Relaxed structures from a DFT study of Ti on Si's site at the Si core of the Frank partial of vacancy type in SiC (P63mc)

They can include metastable forms and reference structures, such as a clean host or a free molecule. Learned potentials proposed many of the starting structures, and made any amorphous part.

The defect in the dipole's cell (C360Si359Ti, charge +1, net moment 1 μB), relaxed in r2SCAN:
720
Lattice="15.9459 -19.0004 0.0069 16.0182 19.0004 0.1043 0 0 12.3107" pbc="T T T"
C 15.934 -9.075 0.032
Si 19.472 -8.436 0.048
C 14.196 -6.49 0.05
C 21.252 -8.995 0.052
Si 24.797 -8.043 0.065
C 19.481 -6.546 0.068
Si 15.982 -5.931 0.066
Si 21.234 -5.868 0.07
C 16.034 -4.059 0.099
C 21.251 -3.998 0.087
C 10.712 -3.709 0.066
Si 17.795 -3.438 0.102
Si 12.551 -3.337 0.099
C 17.879 -1.562 0.138
Si 21.339 -0.925 0.116
C 8.99 2.863 0.119
C 19.474 3.43 0.133
Si 21.222 4.02 0.107
Si 16.026 4.06 0.143
C 10.688 5.603 0.114
Si 7.116 5.745 0.066
C 16.008 5.932 0.118
C 21.266 5.867 0.097
Si 12.455 6.374 0.116
Si 17.765 6.578 0.109
C 7.125 7.654 0.065
C 12.467 8.253 0.096
C 17.767 8.468 0.089
Si 10.658 8.679 0.086
Si 15.989 9.081 0.09
C 10.662 10.563 0.067
C 12.696 -1.511 0.179
Si 10.983 -0.871 0.23
Si 16.134 -0.935 0.15
C 16.127 0.931 0.18
C 21.19 0.905 0.193
Si 14.387 1.551 0.199
Si 19.477 1.563 0.163
C 14.292 3.41 0.156
Si 10.733 3.744 0.151
C 11.047 0.917 0.289
Si 9.226 1.022 0.396
Si 6.357 0.231 1.224
C 4.494 -0.356 1.349
C 8.001 -3.317 1.407
C 2.629 -2.9 1.45
Si 4.459 -2.304 1.421
Si 0.791 0.324 1.434
C 25.215 0.459 1.373
C 16.78 -16.753 1.477
C 18.615 -14.2 1.523
C 13.224 -14.045 1.509
Si 15.026 -13.491 1.519
Si 20.405 -13.519 1.549
C 15.037 -11.573 1.546
C 9.723 -11.113 1.523
Si 13.28 -10.83 1.541
C 7.944 -8.388 1.505
Si 11.512 -8.15 1.541
C 6.166 -5.673 1.479
Si 7.971 -5.223 1.464
Si 24.241 -1.125 1.497
Si 27.167 0.543 1.523
C 6.349 2.285 1.48
Si 2.664 2.878 1.473
C 20.4 -11.588 1.575
Si 18.606 -10.997 1.563
C 18.598 -9.095 1.581
C 13.263 -8.936 1.557
C 23.923 -8.746 1.602
Si 16.829 -8.458 1.577
Si 22.117 -8.306 1.595
C 16.846 -6.567 1.601
C 22.118 -6.433 1.608
C 11.52 -6.268 1.558
Si 18.611 -5.937 1.61
Si 13.34 -5.834 1.59
Si 23.864 -5.71 1.602
C 18.652 -4.06 1.636
C 13.401 -3.984 1.634
C 23.844 -3.878 1.599
Si 15.184 -3.419 1.643
Si 20.4 -3.404 1.634
Si 9.819 -3.012 1.608
Si 25.51 -2.99 1.589
C 29.111 -2.934 1.577
C 30.892 -0.307 1.551
C 27.349 2.511 1.581
Si 29.179 3.022 1.589
Si 8.038 3.306 1.632
C 22.053 3.383 1.65
Si 23.865 3.755 1.596
C 8.028 5.217 1.618
C 23.921 5.617 1.604
Si 25.742 5.985 1.612
Si 9.775 6.095 1.645
Si 20.41 6.518 1.639
C 9.795 7.98 1.628
Si 7.98 8.372 1.606
C 15.122 8.424 1.633
C 20.416 8.396 1.622
Si 23.993 8.722 1.614
Si 13.328 8.94 1.63
Si 18.653 9.083 1.625
C 13.319 10.84 1.61
C 18.641 10.979 1.608
Si 11.511 11.294 1.604
Si 22.203 11.418 1.604
Si 16.858 11.635 1.606
C 11.498 13.212 1.592
C 16.842 13.557 1.588
Si 13.221 14.086 1.587
Si 18.64 14.175 1.58
Si 14.975 16.754 1.564
C 15.282 -1.553 1.688
C 20.505 -1.537 1.671
Si 13.552 -0.916 1.716
Si 18.734 -0.935 1.68
C 13.572 0.926 1.749
C 18.701 0.933 1.727
Si 16.953 1.566 1.719
Si 21.984 1.571 1.681
C 11.68 3.32 1.702
C 16.893 3.441 1.685
Si 13.408 3.99 1.691
Si 18.631 4.067 1.673
C 13.371 5.841 1.659
C 18.638 5.938 1.651
Si 15.123 6.538 1.654
C 9.953 -1.18 1.798
Si 11.83 1.506 1.803
C 8.767 -0.07 2.044
C 7.285 -0.559 2.61
Si 7.182 -2.509 2.901
Si 3.568 0.306 2.922
C 14.038 -16.694 3.017
Si 15.874 -16.098 3.021
Si 8.846 -7.85 3.043
C 8.833 -5.95 3.021
Si 5.314 -4.945 3.01
C 5.347 -3.002 2.971
C 1.72 -0.324 2.962
C 3.586 2.238 3.003
Si 5.404 2.908 3.028
C 15.91 -14.174 3.052
Si 17.711 -13.556 3.065
Si 12.366 -13.317 3.052
C 17.715 -11.637 3.094
C 12.372 -11.399 3.074
Si 15.94 -10.971 3.089
Si 21.263 -10.886 3.122
Si 10.631 -10.576 3.064
C 15.935 -9.075 3.109
C 21.252 -8.995 3.129
C 10.598 -8.683 3.073
Si 14.177 -8.369 3.102
Si 19.474 -8.433 3.125
Si 24.797 -8.043 3.141
C 14.197 -6.49 3.127
C 19.486 -6.54 3.146
C 24.799 -6.166 3.139
Si 15.983 -5.931 3.143
Si 21.241 -5.861 3.149
Si 10.662 -5.573 3.095
Si 26.526 -5.278 3.136
C 10.711 -3.709 3.143
Si 23.01 -3.305 3.142
C 26.498 -3.337 3.13
Si 28.169 -2.334 3.113
C 23.22 -1.343 3.131
C 28.063 -0.273 3.07
Si 29.97 0.356 3.089
Ti 24.287 1.029 3.078
C 24.63 3.029 3.14
Si 26.506 3.27 3.133
C 5.382 4.872 3.08
C 26.578 5.209 3.148
Si 7.116 5.745 3.144
Si 23.075 6.327 3.148
C 7.125 7.654 3.142
C 10.662 10.563 3.145
C 21.304 10.849 3.146
C 15.974 10.983 3.149
Si 14.175 11.551 3.145
Si 19.539 11.59 3.143
C 14.148 13.494 3.128
C 19.529 13.509 3.123
Si 15.931 14.188 3.124
C 15.905 16.117 3.105
Si 17.731 16.751 3.091
C 16.035 -4.059 3.176
C 21.268 -3.981 3.166
Si 17.797 -3.437 3.18
Si 12.55 -3.338 3.177
C 17.881 -1.562 3.214
Si 16.135 -0.936 3.228
Si 21.382 -0.913 3.205
C 8.989 2.863 3.196
C 14.295 3.41 3.234
C 19.49 3.432 3.218
Si 10.733 3.744 3.229
Si 21.238 4.009 3.217
Si 16.029 4.06 3.222
C 10.688 5.604 3.192
C 16.009 5.932 3.196
C 21.274 5.858 3.18
Si 12.455 6.374 3.194
Si 17.767 6.577 3.188
C 23.076 8.201 3.151
C 12.467 8.253 3.173
C 17.767 8.467 3.167
Si 10.658 8.679 3.164
Si 21.321 8.96 3.157
Si 15.99 9.08 3.168
C 12.694 -1.512 3.257
Si 10.982 -0.871 3.308
C 16.132 0.93 3.258
C 21.361 0.934 3.302
Si 14.391 1.551 3.277
Si 19.55 1.576 3.26
C 11.046 0.917 3.366
Si 9.225 1.022 3.474
Si 6.356 0.231 4.302
C 4.493 -0.356 4.427
Si 7.971 -5.223 4.542
C 8 -3.317 4.485
C 2.629 -2.9 4.527
Si 4.459 -2.304 4.499
Si 0.794 0.325 4.512
C 16.782 -16.753 4.554
C 18.616 -14.2 4.6
C 13.228 -14.043 4.586
Si 15.029 -13.489 4.595
Si 20.405 -13.518 4.626
C 15.038 -11.572 4.622
C 9.727 -11.106 4.601
Si 18.606 -10.996 4.64
Si 13.28 -10.829 4.615
C 13.263 -8.936 4.632
C 7.944 -8.387 4.582
Si 11.512 -8.15 4.617
C 11.52 -6.268 4.634
C 6.166 -5.672 4.557
C 30.898 -0.306 4.63
C 25.395 0.36 4.624
Si 27.262 0.514 4.624
C 6.349 2.285 4.558
Si 2.665 2.878 4.551
Si 14.979 16.755 4.642
C 20.4 -11.587 4.652
C 18.598 -9.094 4.657
C 23.924 -8.746 4.679
Si 16.83 -8.457 4.654
Si 22.117 -8.307 4.673
C 16.847 -6.566 4.678
C 22.119 -6.434 4.685
Si 18.612 -5.936 4.688
Si 13.34 -5.834 4.667
Si 23.865 -5.714 4.679
C 18.655 -4.058 4.711
C 13.401 -3.984 4.711
C 23.848 -3.884 4.68
Si 15.184 -3.419 4.72
Si 20.404 -3.399 4.712
Si 9.819 -3.012 4.685
Si 25.522 -3.012 4.68
C 29.115 -2.935 4.656
C 20.514 -1.53 4.739
Si 24.275 -1.146 4.71
C 27.368 2.506 4.664
Si 29.19 3.025 4.666
Si 8.038 3.306 4.709
Si 23.869 3.798 4.676
C 8.028 5.217 4.695
C 23.926 5.644 4.685
C 13.371 5.841 4.736
C 18.64 5.936 4.73
Si 25.747 5.995 4.688
Si 9.775 6.095 4.722
Si 15.122 6.538 4.731
Si 20.412 6.517 4.72
C 9.795 7.981 4.705
Si 7.98 8.373 4.683
C 15.122 8.424 4.71
C 20.417 8.395 4.7
Si 23.993 8.724 4.691
Si 13.328 8.941 4.708
Si 18.654 9.082 4.702
C 13.319 10.841 4.688
C 18.642 10.979 4.686
Si 11.511 11.295 4.682
Si 22.202 11.419 4.682
Si 16.858 11.635 4.684
C 11.497 13.213 4.671
C 16.842 13.557 4.666
Si 13.222 14.086 4.665
Si 18.64 14.176 4.658
C 15.282 -1.554 4.764
Si 13.552 -0.917 4.793
Si 18.743 -0.937 4.752
C 13.572 0.925 4.824
C 18.732 0.931 4.794
Si 16.971 1.566 4.788
C 11.68 3.32 4.779
C 16.898 3.44 4.762
C 22.078 3.375 4.764
Si 13.409 3.99 4.768
Si 18.637 4.065 4.76
C 9.952 -1.18 4.875
Si 11.83 1.506 4.879
Si 22.178 1.545 4.924
C 8.766 -0.07 5.121
C 7.284 -0.559 5.688
C 5.347 -3.001 6.048
Si 7.182 -2.509 5.979
C 1.721 -0.324 6.041
Si 3.568 0.306 6
Si 24.561 1.266 5.999
C 14.044 -16.693 6.096
Si 15.877 -16.096 6.1
C 15.912 -14.172 6.129
Si 17.712 -13.555 6.142
Si 12.381 -13.3 6.13
Si 10.635 -10.571 6.142
Si 8.846 -7.848 6.12
C 8.833 -5.95 6.098
Si 5.314 -4.945 6.088
C 3.586 2.238 6.081
Si 5.404 2.908 6.106
C 17.715 -11.636 6.172
C 12.38 -11.388 6.152
Si 15.94 -10.97 6.166
Si 21.263 -10.886 6.199
C 15.935 -9.074 6.186
C 21.252 -8.995 6.206
C 10.599 -8.68 6.15
Si 14.177 -8.369 6.178
Si 19.472 -8.435 6.203
Si 24.798 -8.043 6.219
C 14.197 -6.49 6.203
C 19.482 -6.545 6.223
C 24.801 -6.168 6.217
Si 15.982 -5.931 6.22
Si 21.235 -5.867 6.228
Si 10.662 -5.573 6.173
Si 26.528 -5.277 6.22
C 21.256 -3.996 6.244
C 10.711 -3.709 6.22
Si 22.994 -3.325 6.227
C 26.506 -3.343 6.218
Si 28.178 -2.337 6.197
C 23.164 -1.424 6.216
C 28.106 -0.276 6.167
Si 29.985 0.354 6.179
C 24.693 3.087 6.201
Si 26.553 3.324 6.21
C 5.382 4.872 6.158
C 26.597 5.242 6.225
Si 7.116 5.745 6.221
Si 23.072 6.336 6.228
C 7.126 7.654 6.22
C 23.075 8.208 6.229
C 17.767 8.467 6.244
Si 10.658 8.679 6.242
Si 21.32 8.963 6.236
Si 15.99 9.081 6.245
C 10.662 10.563 6.223
C 21.304 10.851 6.223
C 15.974 10.983 6.226
Si 14.175 11.551 6.223
Si 19.538 11.591 6.221
C 14.148 13.493 6.207
C 19.529 13.51 6.201
Si 15.931 14.188 6.202
C 15.906 16.118 6.184
Si 17.731 16.752 6.169
C 16.035 -4.059 6.252
Si 17.797 -3.437 6.255
Si 12.55 -3.338 6.254
C 17.883 -1.561 6.285
C 12.694 -1.512 6.333
Si 16.137 -0.936 6.301
Si 21.37 -0.914 6.295
C 16.138 0.93 6.326
Si 14.394 1.55 6.349
C 8.989 2.863 6.274
C 14.295 3.409 6.31
C 19.491 3.427 6.301
Si 10.732 3.744 6.305
Si 21.24 4.006 6.302
Si 16.029 4.059 6.299
C 10.687 5.604 6.269
C 16.009 5.931 6.272
C 21.272 5.86 6.262
Si 12.455 6.374 6.271
Si 17.766 6.577 6.266
C 12.467 8.253 6.251
Si 10.982 -0.871 6.385
C 11.045 0.917 6.442
C 21.306 0.919 6.419
Si 19.554 1.56 6.353
Si 9.224 1.022 6.551
Si 6.357 0.231 7.38
C 4.494 -0.356 7.505
C 16.784 -16.752 7.633
C 6.166 -5.671 7.634
Si 7.971 -5.222 7.619
C 8.001 -3.317 7.563
C 2.629 -2.9 7.606
Si 4.459 -2.304 7.577
Si 0.797 0.325 7.593
C 25.276 0.454 7.582
C 6.349 2.286 7.636
Si 2.665 2.879 7.629
C 18.616 -14.199 7.678
C 13.232 -14.039 7.664
Si 15.031 -13.488 7.673
Si 20.405 -13.518 7.704
C 15.04 -11.57 7.7
C 20.4 -11.588 7.73
C 9.729 -11.099 7.678
Si 18.606 -10.997 7.718
Si 13.284 -10.824 7.695
C 18.597 -9.096 7.735
C 13.264 -8.932 7.711
Si 16.828 -8.458 7.732
C 7.945 -8.385 7.66
Si 11.513 -8.148 7.696
C 11.52 -6.267 7.712
Si 13.34 -5.834 7.745
C 29.117 -2.937 7.738
Si 24.238 -1.109 7.73
C 30.906 -0.307 7.715
Si 27.21 0.527 7.676
C 27.368 2.518 7.738
Si 29.193 3.027 7.744
C 16.842 13.557 7.744
Si 13.222 14.085 7.745
Si 18.64 14.176 7.736
Si 14.98 16.754 7.723
C 23.924 -8.747 7.757
Si 22.118 -8.308 7.75
C 16.845 -6.568 7.756
C 22.119 -6.437 7.763
Si 18.609 -5.938 7.765
Si 23.867 -5.717 7.759
C 18.648 -4.063 7.789
C 13.4 -3.984 7.788
C 23.849 -3.894 7.759
Si 15.183 -3.419 7.796
Si 20.396 -3.405 7.79
Si 9.819 -3.012 7.763
Si 25.505 -2.984 7.756
C 15.281 -1.554 7.838
C 20.494 -1.541 7.82
Si 18.733 -0.937 7.831
Si 8.038 3.306 7.787
C 16.893 3.44 7.84
C 22.089 3.365 7.837
Si 23.875 3.808 7.754
Si 13.407 3.99 7.844
Si 18.634 4.063 7.835
C 8.028 5.217 7.773
C 23.93 5.65 7.755
C 13.37 5.841 7.813
C 18.637 5.936 7.807
Si 25.752 6.006 7.767
Si 9.775 6.095 7.8
Si 15.122 6.538 7.808
Si 20.409 6.519 7.797
C 9.796 7.98 7.783
Si 7.981 8.372 7.761
C 15.122 8.424 7.787
C 20.415 8.398 7.777
Si 23.993 8.728 7.769
Si 13.328 8.94 7.786
Si 18.653 9.084 7.78
C 13.32 10.84 7.766
C 18.641 10.98 7.763
Si 11.512 11.294 7.761
Si 22.202 11.42 7.76
Si 16.858 11.636 7.762
C 11.499 13.21 7.751
Si 13.552 -0.917 7.868
C 13.571 0.926 7.897
C 18.702 0.929 7.873
Si 16.959 1.565 7.866
C 11.679 3.32 7.856
C 9.953 -1.18 7.953
Si 11.83 1.506 7.954
Si 22.174 1.523 8.015
C 8.767 -0.07 8.199
C 7.285 -0.559 8.766
Si 24.474 1.284 9.041
C 5.348 -3.001 9.126
Si 7.183 -2.509 9.057
C 1.721 -0.324 9.121
Si 3.569 0.306 9.079
C 14.04 -16.693 9.174
Si 15.875 -16.097 9.178
C 15.911 -14.173 9.208
Si 17.712 -13.556 9.221
Si 12.381 -13.297 9.207
C 17.715 -11.637 9.25
C 12.381 -11.385 9.229
Si 15.941 -10.97 9.244
Si 10.636 -10.569 9.22
C 10.599 -8.678 9.229
Si 8.847 -7.848 9.199
C 8.833 -5.949 9.177
Si 5.314 -4.945 9.166
C 28.063 -0.273 9.23
Si 29.967 0.356 9.25
C 3.586 2.238 9.159
Si 5.404 2.908 9.184
C 5.382 4.872 9.236
Si 17.731 16.752 9.248
Si 21.263 -10.886 9.277
C 15.934 -9.075 9.264
C 21.252 -8.996 9.284
Si 14.177 -8.368 9.257
Si 19.472 -8.436 9.281
Si 24.799 -8.045 9.298
C 14.196 -6.49 9.282
C 19.481 -6.546 9.301
C 24.801 -6.172 9.297
Si 15.981 -5.932 9.298
Si 21.235 -5.869 9.304
Si 10.662 -5.572 9.251
Si 26.524 -5.274 9.296
C 16.031 -4.06 9.33
C 21.254 -4 9.32
C 10.712 -3.708 9.298
Si 17.792 -3.44 9.332
Si 12.551 -3.337 9.332
Si 22.991 -3.321 9.295
C 26.497 -3.341 9.292
Si 28.164 -2.336 9.271
C 23.153 -1.421 9.276
C 24.694 3.1 9.271
Si 26.544 3.327 9.285
C 26.599 5.247 9.301
C 10.688 5.603 9.347
Si 7.116 5.745 9.299
C 16.007 5.932 9.349
C 21.271 5.859 9.335
Si 23.071 6.336 9.303
Si 12.456 6.373 9.349
Si 17.764 6.578 9.341
C 7.126 7.654 9.298
C 23.074 8.208 9.306
C 12.468 8.252 9.328
C 17.766 8.468 9.322
Si 10.659 8.678 9.32
Si 21.32 8.964 9.312
Si 15.989 9.081 9.322
C 10.663 10.56 9.3
C 21.304 10.852 9.301
C 15.974 10.983 9.304
Si 14.175 11.551 9.301
Si 19.538 11.591 9.298
C 14.149 13.493 9.286
C 19.529 13.51 9.279
Si 15.931 14.188 9.281
C 15.906 16.117 9.263
C 17.872 -1.565 9.363
C 12.696 -1.511 9.411
Si 16.13 -0.936 9.378
Si 21.355 -0.915 9.366
C 16.12 0.93 9.401
Si 14.385 1.551 9.426
Si 19.527 1.557 9.424
C 8.989 2.863 9.351
C 14.29 3.41 9.387
C 19.485 3.427 9.375
Si 10.733 3.744 9.383
Si 21.239 4.002 9.366
Si 16.024 4.06 9.374
Si 10.984 -0.871 9.462
C 11.048 0.917 9.52
C 21.26 0.916 9.493
Si 9.226 1.022 9.628
Si 6.357 0.231 10.458
C 8.001 -3.317 10.641
C 4.495 -0.356 10.583
C 25.244 0.464 10.623
C 16.78 -16.753 10.711
C 13.229 -14.04 10.741
C 7.944 -8.387 10.738
C 6.166 -5.672 10.712
Si 7.972 -5.223 10.697
C 2.63 -2.9 10.684
Si 4.459 -2.304 10.655
Si 0.79 0.324 10.669
Si 27.179 0.531 10.745
C 6.349 2.285 10.714
Si 2.664 2.878 10.707
C 18.615 -14.2 10.756
Si 15.029 -13.489 10.751
Si 20.405 -13.519 10.782
C 15.039 -11.571 10.778
C 20.4 -11.588 10.808
C 9.728 -11.101 10.755
Si 18.606 -10.997 10.796
Si 13.283 -10.824 10.773
C 18.597 -9.096 10.814
C 13.264 -8.933 10.79
C 23.924 -8.748 10.835
Si 16.828 -8.459 10.81
Si 22.117 -8.308 10.828
Si 11.513 -8.149 10.775
C 16.843 -6.569 10.834
C 22.118 -6.437 10.841
C 11.52 -6.267 10.791
Si 18.608 -5.94 10.842
Si 13.339 -5.834 10.823
Si 23.866 -5.715 10.834
C 23.845 -3.893 10.833
Si 9.82 -3.011 10.841
Si 25.499 -2.98 10.83
C 29.111 -2.933 10.813
Si 24.228 -1.105 10.781
C 30.89 -0.307 10.79
C 27.36 2.518 10.813
Si 29.185 3.025 10.821
Si 23.871 3.807 10.823
C 23.927 5.649 10.832
Si 25.751 6.003 10.843
Si 7.981 8.372 10.839
Si 23.993 8.725 10.847
C 13.319 10.84 10.843
C 18.641 10.98 10.841
Si 11.511 11.294 10.837
Si 22.203 11.419 10.838
Si 16.858 11.636 10.839
C 11.498 13.21 10.826
C 16.842 13.557 10.822
Si 13.22 14.086 10.821
Si 18.64 14.176 10.814
Si 14.974 16.754 10.799
C 18.644 -4.065 10.867
C 13.401 -3.984 10.867
Si 15.184 -3.419 10.876
Si 20.391 -3.41 10.863
C 15.282 -1.553 10.92
C 20.48 -1.549 10.892
Si 13.552 -0.916 10.948
Si 18.721 -0.939 10.904
C 18.665 0.926 10.939
Si 16.937 1.566 10.938
Si 8.038 3.306 10.865
C 11.679 3.32 10.934
C 16.885 3.441 10.915
C 22.081 3.368 10.905
Si 13.407 3.99 10.923
Si 18.625 4.067 10.903
C 8.028 5.217 10.851
C 13.37 5.841 10.892
C 18.635 5.939 10.882
Si 9.775 6.095 10.878
Si 15.122 6.538 10.886
Si 20.407 6.523 10.867
C 9.796 7.98 10.861
C 15.122 8.424 10.866
C 20.415 8.399 10.853
Si 13.328 8.94 10.863
Si 18.652 9.084 10.857
C 9.954 -1.18 11.031
C 13.572 0.926 10.979
Si 11.83 1.506 11.035
Si 22.146 1.524 11.054
C 8.768 -0.07 11.277
C 7.286 -0.559 11.843
Si 7.183 -2.509 12.135
Si 24.445 1.276 12.104
Si 5.314 -4.945 12.244
C 5.348 -3.002 12.204
C 1.719 -0.324 12.196
Si 3.568 0.306 12.155
C 3.586 2.238 12.237
C 14.034 -16.694 12.252
Si 15.871 -16.098 12.256
C 15.909 -14.174 12.286
Si 17.71 -13.557 12.299
Si 12.376 -13.302 12.284
C 17.715 -11.637 12.328
C 12.379 -11.389 12.307
Si 15.939 -10.971 12.323
Si 10.633 -10.574 12.299
C 10.598 -8.682 12.308
Si 14.177 -8.369 12.336
Si 8.847 -7.849 12.277
C 8.834 -5.95 12.254
Si 10.662 -5.573 12.329
Si 28.159 -2.334 12.347
C 23.137 -1.42 12.336
C 28.039 -0.271 12.308
Si 29.957 0.357 12.327
Si 5.404 2.908 12.261
C 24.686 3.088 12.34
C 5.382 4.871 12.314
C 15.904 16.117 12.339
Si 17.73 16.751 12.325
Si 21.263 -10.886 12.355
C 24.799 -6.167 12.375
Si 26.524 -5.276 12.37
Si 22.985 -3.321 12.363
C 26.497 -3.345 12.363
Si 26.534 3.32 12.358
C 26.594 5.239 12.378
Si 23.072 6.326 12.382
C 23.075 8.201 12.386
Si 21.321 8.96 12.39
C 21.304 10.849 12.379
C 15.974 10.983 12.382
Si 14.175 11.551 12.378
Si 19.539 11.59 12.376
C 14.148 13.493 12.362
C 19.53 13.509 12.356
Si 15.931 14.188 12.357
